Relaxed structures from a DFT study of SO2Cl2 adsorbed on α-cristobalite SiO2(101) with 4.9 single silanols per nm²

They can include metastable forms and reference structures, such as a clean host or a free molecule. Learned potentials proposed many of the starting structures, and made any amorphous part.

A slab (Cl2H16O66SSi32), relaxed in r2SCAN+rVV10 with the first 40 atoms held:
117
Lattice="12.8567 0 0 -2.0524 12.6918 0 0 0 29" pbc="T T F"
H 7.08 2.814 5
H 3.353 5.987 5
H -0.375 9.16 5
H 8.755 12.333 5
H 1.73 0.184 5.474
H 10.859 3.357 5.474
H 7.132 6.53 5.474
H 3.405 9.703 5.474
O 5.86 1.102 6.332
O 2.133 4.275 6.332
O 11.262 7.448 6.332
O 7.535 10.621 6.332
Si 6.589 2.542 6.355
Si 2.862 5.715 6.355
Si -0.866 8.888 6.355
Si 8.264 12.061 6.355
Si 2.254 0.294 6.843
O 9.267 0.518 6.773
Si 11.383 3.467 6.843
O 5.539 3.691 6.773
Si 7.656 6.64 6.843
O 1.812 6.864 6.773
Si 3.929 9.813 6.843
O 10.941 10.037 6.773
O 0 2.816 6.898
O 9.129 5.989 6.898
O 5.402 9.162 6.898
O 1.675 12.335 6.898
Si 5.232 0.017 7.345
O 2.383 1.84 7.29
Si 1.505 3.19 7.345
O 11.512 5.013 7.29
Si 10.634 6.363 7.345
O 7.785 8.186 7.29
Si 6.907 9.536 7.345
O 4.058 11.358 7.29
O 7.806 2.577 7.414
O 4.078 5.75 7.414
O 0.351 8.923 7.414
O 9.48 12.096 7.414
Si 5.379 4.893 7.848
Si 9.106 1.718 7.853
O 10.407 2.676 7.864
O 6.68 5.849 7.864
Si 1.65 8.063 7.853
O 2.952 9.02 7.864
Si 10.778 11.238 7.852
O -0.774 12.191 7.864
O 5.222 0.648 8.832
O 1.533 3.836 8.82
O 10.657 7.004 8.826
O 6.934 10.191 8.817
O 5.199 4.314 9.345
O 1.467 7.474 9.348
O 10.571 10.663 9.347
O 8.919 1.145 9.351
O 0.087 2.165 10.236
O 5.461 8.544 10.217
Si 4.584 0.432 10.299
Si 0.868 3.583 10.262
O 9.222 5.351 10.267
Si 10.004 6.77 10.277
Si 6.255 9.956 10.255
O 1.757 11.704 10.326
O 3.571 1.645 10.641
O -0.158 4.787 10.592
O 8.987 7.974 10.62
O 5.248 11.167 10.596
Si 9.408 1.352 10.883
Si 5.686 4.551 10.87
Si 1.948 7.692 10.88
Si 11.071 10.864 10.875
O 10.882 0.742 11.114
O 7.15 3.929 11.132
O 3.426 7.091 11.131
O -0.326 10.221 11.081
O 5.817 6.123 11.216
O 2.056 9.255 11.244
O 9.53 2.92 11.255
O -1.651 12.428 11.251
O 5.776 0.476 11.391
Si 12.429 1.114 11.365
O 2.027 3.615 11.387
Si 8.697 4.294 11.381
O 11.174 6.788 11.397
Si 4.971 7.491 11.352
O 7.415 9.958 11.383
Si 1.204 10.621 11.406
Si -0.37 5.906 11.744
Si 8.741 9.111 11.749
O 8.363 0.576 11.84
Si 3.366 2.786 11.774
O 4.629 3.799 11.833
O 0.917 6.886 11.839
O 10.014 10.101 11.837
Si 5.028 12.284 11.754
O -0.208 1.797 12.831
O 5.207 8.164 12.819
O 8.901 4.948 12.864
O 1.303 11.2 12.91
H 6.118 8.142 13.146
H 0.656 1.65 13.236
O 3.11 2.084 13.208
H 9.803 4.918 13.21
O -0.71 5.178 13.162
O 8.366 8.418 13.177
H 2.167 11.456 13.249
O 4.692 11.568 13.171
H -0.357 4.291 13.297
H 5.017 10.674 13.317
H 8.879 7.655 13.457
H 3.557 2.43 13.99
Cl 3.224 5.721 14.189
Cl 6.301 5.147 14.469
O 4.296 3.455 15.43
S 4.555 4.859 15.439
O 4.585 5.603 16.645

A slab (Cl2H16O66SSi32), relaxed in r2SCAN+rVV10 with the first 40 atoms held:
117
Lattice="12.8567 0 0 -2.0524 12.6918 0 0 0 29" pbc="T T F"
H 7.08 2.814 5
H 3.353 5.987 5
H -0.375 9.16 5
H 8.755 12.333 5
H 1.73 0.184 5.474
H 10.859 3.357 5.474
H 7.132 6.53 5.474
H 3.405 9.703 5.474
O 5.86 1.102 6.332
O 2.133 4.275 6.332
O 11.262 7.448 6.332
O 7.535 10.621 6.332
Si 6.589 2.542 6.355
Si 2.862 5.715 6.355
Si -0.866 8.888 6.355
Si 8.264 12.061 6.355
Si 2.254 0.294 6.843
O 9.267 0.518 6.773
Si 11.383 3.467 6.843
O 5.539 3.691 6.773
Si 7.656 6.64 6.843
O 1.812 6.864 6.773
Si 3.929 9.813 6.843
O 10.941 10.037 6.773
O 0 2.816 6.898
O 9.129 5.989 6.898
O 5.402 9.162 6.898
O 1.675 12.335 6.898
Si 5.232 0.017 7.345
O 2.383 1.84 7.29
Si 1.505 3.19 7.345
O 11.512 5.013 7.29
Si 10.634 6.363 7.345
O 7.785 8.186 7.29
Si 6.907 9.536 7.345
O 4.058 11.358 7.29
O 7.806 2.577 7.414
O 4.078 5.75 7.414
O 0.351 8.923 7.414
O 9.48 12.096 7.414
Si 5.38 4.892 7.849
Si 9.104 1.718 7.851
O 10.408 2.673 7.864
O 6.679 5.851 7.864
Si 1.651 8.065 7.852
O 2.953 9.021 7.863
Si 10.78 11.237 7.854
O -0.775 12.194 7.863
O 5.25 0.661 8.823
O 1.502 3.825 8.832
O 10.655 7.019 8.815
O 6.922 10.176 8.826
O 8.898 1.143 9.345
O 5.204 4.306 9.342
O 1.475 7.483 9.35
O 10.598 10.657 9.351
O 9.21 5.354 10.232
O 1.727 11.713 10.249
Si 4.573 0.432 10.265
O 0.074 2.191 10.307
Si 0.853 3.608 10.293
Si 9.979 6.779 10.254
O 5.448 8.547 10.265
Si 6.25 9.955 10.271
O 3.566 1.649 10.597
O -0.15 4.825 10.642
O 8.952 7.982 10.581
O 5.246 11.174 10.601
Si 9.393 1.357 10.874
Si 5.689 4.534 10.87
Si 1.942 7.715 10.883
Si 11.067 10.874 10.889
O 10.854 0.718 11.092
O 7.159 3.932 11.135
O -0.318 10.264 11.146
O 9.532 2.924 11.235
O 5.796 6.107 11.22
O 3.406 7.091 11.165
O 2.072 9.286 11.229
O -1.674 12.44 11.255
O 5.733 0.455 11.394
Si 12.386 1.115 11.401
O 2.036 3.64 11.4
Si 8.709 4.304 11.37
O 11.14 6.819 11.377
Si 4.957 7.474 11.38
O 7.41 9.966 11.4
Si 1.227 10.654 11.378
Si 3.357 2.775 11.744
Si 8.733 9.097 11.738
Si 5.009 12.297 11.747
O 8.332 0.599 11.836
O 4.635 3.763 11.823
Si -0.398 5.969 11.767
O 0.882 6.959 11.841
O 10.008 10.086 11.83
O 8.947 4.979 12.833
O 1.465 11.308 12.85
O 12.499 1.732 12.892
O 5.186 8.094 12.87
O 3.042 2.088 13.183
H 9.853 4.931 13.172
O -0.786 5.331 13.206
H 6.101 8.084 13.184
O 8.381 8.365 13.151
H 2.375 11.278 13.175
O 4.652 11.587 13.169
H 0.516 1.872 13.276
H 8.794 7.513 13.327
H 3.466 1.252 13.399
H 5.131 10.789 13.411
H -0.203 4.695 13.64
Cl 3.075 5.54 14.222
O 1.005 3.731 14.763
S 2.112 4.291 15.47
O 3.058 3.48 16.143
Cl 1.348 5.61 16.804

A slab (Cl2H16O66SSi32), relaxed in r2SCAN+rVV10 with the first 40 atoms held:
117
Lattice="12.8567 0 0 -2.0524 12.6918 0 0 0 29" pbc="T T F"
H 7.08 2.814 5
H 3.353 5.987 5
H -0.375 9.16 5
H 8.755 12.333 5
H 1.73 0.184 5.474
H 10.859 3.357 5.474
H 7.132 6.53 5.474
H 3.405 9.703 5.474
O 5.86 1.102 6.332
O 2.133 4.275 6.332
O 11.262 7.448 6.332
O 7.535 10.621 6.332
Si 6.589 2.542 6.355
Si 2.862 5.715 6.355
Si -0.866 8.888 6.355
Si 8.264 12.061 6.355
Si 2.254 0.294 6.843
O 9.267 0.518 6.773
Si 11.383 3.467 6.843
O 5.539 3.691 6.773
Si 7.656 6.64 6.843
O 1.812 6.864 6.773
Si 3.929 9.813 6.843
O 10.941 10.037 6.773
O 0 2.816 6.898
O 9.129 5.989 6.898
O 5.402 9.162 6.898
O 1.675 12.335 6.898
Si 5.232 0.017 7.345
O 2.383 1.84 7.29
Si 1.505 3.19 7.345
O 11.512 5.013 7.29
Si 10.634 6.363 7.345
O 7.785 8.186 7.29
Si 6.907 9.536 7.345
O 4.058 11.358 7.29
O 7.806 2.577 7.414
O 4.078 5.75 7.414
O 0.351 8.923 7.414
O 9.48 12.096 7.414
Si 1.65 8.064 7.85
Si 9.107 1.719 7.852
O 10.408 2.676 7.863
Si 5.378 4.893 7.853
O 6.681 5.848 7.863
O 2.951 9.021 7.864
Si 10.775 11.237 7.851
O -0.774 12.188 7.864
O 5.251 0.624 8.842
O 1.532 3.829 8.826
O 10.667 7.008 8.821
O 6.927 10.188 8.818
O 1.459 7.468 9.339
O 10.542 10.667 9.343
O 8.929 1.154 9.354
O 5.192 4.334 9.36
O 0.11 2.145 10.247
O 9.196 5.349 10.22
O 5.46 8.543 10.231
Si 4.605 0.422 10.306
Si 0.867 3.576 10.268
Si 9.988 6.761 10.257
Si 6.258 9.954 10.262
O 1.688 11.746 10.328
O 3.632 1.676 10.616
O -0.165 4.772 10.605
O 8.971 7.966 10.588
O 5.249 11.164 10.606
Si 9.405 1.376 10.888
Si 5.673 4.566 10.89
Si 1.93 7.698 10.871
Si 11.044 10.846 10.872
O -0.348 10.199 11.038
O 10.877 0.765 11.136
O 7.137 3.942 11.143
O 3.407 7.099 11.124
O 2.041 9.269 11.213
O 9.525 2.945 11.257
O 5.797 6.134 11.257
O -1.671 12.407 11.271
O 5.764 0.416 11.431
Si 12.43 1.108 11.381
O 2.026 3.62 11.4
Si 8.687 4.317 11.369
O 11.143 6.763 11.392
Si 4.947 7.502 11.366
O 7.422 9.952 11.382
Si 1.176 10.62 11.372
Si -0.387 5.907 11.742
Si 8.731 9.078 11.744
O 8.347 0.617 11.834
Si 3.366 2.788 11.758
O 0.879 6.909 11.819
O 10.007 10.068 11.841
Si 5.057 12.268 11.785
O 4.612 3.816 11.858
O -0.194 1.795 12.842
O 8.912 5.02 12.825
O 5.145 8.19 12.834
O 1.358 11.242 12.863
O 8.375 8.337 13.15
H 0.705 1.733 13.191
O 3.026 2.09 13.19
H 9.811 4.966 13.177
O -0.707 5.196 13.174
H 6.053 8.209 13.171
O 4.918 11.556 13.228
H -0.359 4.308 13.312
H 8.695 7.436 13.27
H 4.8 10.601 13.252
H 3.542 1.32 13.451
H 1.591 10.614 13.555
O 2.317 8.54 14.108
Cl 3.106 5.835 14.198
S 2.714 7.596 15.098
O 3.757 7.864 16.02
Cl 1.049 7.108 16.147

A slab (Cl2H16O66SSi32), relaxed in r2SCAN+rVV10 with the first 40 atoms held:
117
Lattice="12.8567 0 0 -2.0524 12.6918 0 0 0 29" pbc="T T F"
H 7.08 2.814 5
H 3.353 5.987 5
H -0.375 9.16 5
H 8.755 12.333 5
H 1.73 0.184 5.474
H 10.859 3.357 5.474
H 7.132 6.53 5.474
H 3.405 9.703 5.474
O 5.86 1.102 6.332
O 2.133 4.275 6.332
O 11.262 7.448 6.332
O 7.535 10.621 6.332
Si 6.589 2.542 6.355
Si 2.862 5.715 6.355
Si -0.866 8.888 6.355
Si 8.264 12.061 6.355
Si 2.254 0.294 6.843
O 9.267 0.518 6.773
Si 11.383 3.467 6.843
O 5.539 3.691 6.773
Si 7.656 6.64 6.843
O 1.812 6.864 6.773
Si 3.929 9.813 6.843
O 10.941 10.037 6.773
O 0 2.816 6.898
O 9.129 5.989 6.898
O 5.402 9.162 6.898
O 1.675 12.335 6.898
Si 5.232 0.017 7.345
O 2.383 1.84 7.29
Si 1.505 3.19 7.345
O 11.512 5.013 7.29
Si 10.634 6.363 7.345
O 7.785 8.186 7.29
Si 6.907 9.536 7.345
O 4.058 11.358 7.29
O 7.806 2.577 7.414
O 4.078 5.75 7.414
O 0.351 8.923 7.414
O 9.48 12.096 7.414
Si 1.649 8.065 7.85
Si 9.105 1.718 7.853
O 10.407 2.674 7.864
Si 5.375 4.892 7.85
O 6.68 5.844 7.866
O 2.955 9.017 7.865
Si 10.781 11.24 7.853
O -0.773 12.195 7.862
O 5.268 0.662 8.82
O 1.547 3.834 8.82
O 10.637 6.974 8.842
O 6.931 10.157 8.833
O 5.151 4.323 9.345
O 1.432 7.496 9.345
O 8.911 1.144 9.351
O 10.606 10.681 9.357
O 0.069 2.158 10.194
Si 0.863 3.569 10.25
O 1.813 11.632 10.212
Si 4.606 0.379 10.258
O 9.184 5.352 10.323
Si 9.996 6.755 10.308
O 5.518 8.48 10.281
Si 6.292 9.906 10.289
O 3.549 1.552 10.597
O -0.154 4.773 10.585
O 5.263 11.107 10.621
O 9.012 7.986 10.655
Si 9.392 1.349 10.885
Si 5.634 4.486 10.879
Si 1.934 7.673 10.873
Si -1.757 10.899 10.886
O 10.87 0.744 11.112
O 7.104 3.856 11.07
O 3.404 7.035 11.054
O -0.285 10.284 11.118
O 9.497 2.913 11.271
O 5.747 6.039 11.32
O 2.071 9.228 11.289
O -1.641 12.466 11.267
O 5.764 0.416 11.387
Si 12.411 1.137 11.35
O 2.014 3.558 11.389
Si 8.627 4.27 11.396
O 11.171 6.732 11.42
Si 4.936 7.436 11.373
O 7.454 9.938 11.408
Si 1.267 10.625 11.368
Si 3.326 2.677 11.74
O 8.354 0.55 11.834
O 4.598 3.671 11.819
Si -0.359 5.873 11.759
O 0.904 6.883 11.835
Si 8.802 9.122 11.8
O 10.059 10.132 11.846
Si 5.032 12.245 11.752
O -0.245 1.871 12.797
O 5.154 8.19 12.798
O 1.495 11.341 12.816
O 8.674 4.873 12.903
H 0.642 1.807 13.177
O 2.989 1.958 13.161
H -0.513 4.158 13.185
O -0.569 5.122 13.183
H 2.397 11.296 13.164
O 4.675 11.543 13.178
H 3.303 1.054 13.284
H 9.517 5.179 13.254
O 8.665 8.479 13.277
H 5.126 10.718 13.382
H 7.852 8.004 13.465
H 4.839 7.805 13.627
Cl 2.785 5.306 14.188
Cl 5.857 4.859 14.653
O 4.48 7.175 15.361
S 4.26 5.766 15.481
O 3.982 5.161 16.731
